Relaxed point defects in AsBe3N (Pm-3m)

Each is one defect in a periodic cell, named by the atoms that it adds and removes. Nearby atoms may have rearranged, and its site needn't be the most stable one. Unless it was free, the lattice is the bulk crystal's, which may come from another functional.

One N vacancy (As16Be48N15), relaxed in r2SCAN:
79
Lattice="-7.2045 -7.2045 0 0 7.2045 7.2045 -7.2045 0 -7.2045" pbc="T T T"
As -14.373 -7.169 -7.169
As -10.842 -3.638 -7.169
Be -9.006 -1.801 -7.195
N -9.006 -1.801 -5.403
As -10.842 -7.169 -3.638
As -14.373 -3.638 -3.638
As -10.842 -3.638 -3.638
As -7.212 -3.595 -3.595
Be -9.006 -1.801 -3.612
As -10.799 -0.007 -3.595
As -7.169 0.036 -3.638
Be -5.403 1.801 -3.559
Be -9.006 -7.195 -1.801
N -9.006 -5.403 -1.801
Be -9.006 -3.612 -1.801
Be -14.399 -1.801 -1.801
N -12.608 -1.801 -1.801
Be -10.817 -1.801 -1.801
N -9.006 -1.801 -1.801
Be -7.195 -1.801 -1.801
N -5.403 -1.801 -1.801
Be -3.612 -1.801 -1.801
Be -9.006 0.01 -1.801
Be -5.403 -0.003 -1.795
N -9.006 1.801 -1.801
Be -7.207 1.801 -1.795
N -5.403 1.801 -1.786
Be -3.599 1.801 -1.795
Be -9.006 3.592 -1.801
Be -5.403 3.605 -1.795
As -10.799 -3.595 -0.007
As -7.169 -3.638 0.036
Be -9.006 -1.801 0.01
Be -5.403 -1.795 -0.003
As -10.842 0.036 0.036
As -7.212 -0.007 -0.007
As -3.595 -0.007 -0.007
Be -8.999 1.801 -0.003
Be -5.403 1.801 0.001
Be -1.807 1.801 -0.003
As -7.212 3.61 -0.007
Be -5.403 5.397 -0.003
Be -5.403 -3.559 1.801
N -9.006 -1.801 1.801
Be -7.207 -1.795 1.801
N -5.403 -1.786 1.801
Be -3.599 -1.795 1.801
Be -8.999 -0.003 1.801
Be -5.403 0.001 1.801
Be -1.807 -0.003 1.801
Be -10.763 1.801 1.801
N -8.991 1.801 1.801
Be -7.203 1.801 1.801
N -5.403 1.801 1.801
Be -3.604 1.801 1.801
N -1.816 1.801 1.801
Be -0.043 1.801 1.801
Be -8.999 3.605 1.801
Be -5.403 3.601 1.801
Be -1.807 3.605 1.801
Be -7.207 5.397 1.801
N -5.403 5.389 1.801
Be -3.599 5.397 1.801
Be -5.403 7.161 1.801
Be -9.006 -1.801 3.592
Be -5.403 -1.795 3.605
As -7.212 -0.007 3.61
Be -8.999 1.801 3.605
Be -5.403 1.801 3.601
Be -1.807 1.801 3.605
As -3.595 3.61 3.61
Be -5.403 5.397 3.605
Be -5.403 -0.003 5.397
Be -7.207 1.801 5.397
N -5.403 1.801 5.389
Be -3.599 1.801 5.397
Be -5.403 3.605 5.397
N -1.801 5.403 5.403
Be -5.403 1.801 7.161
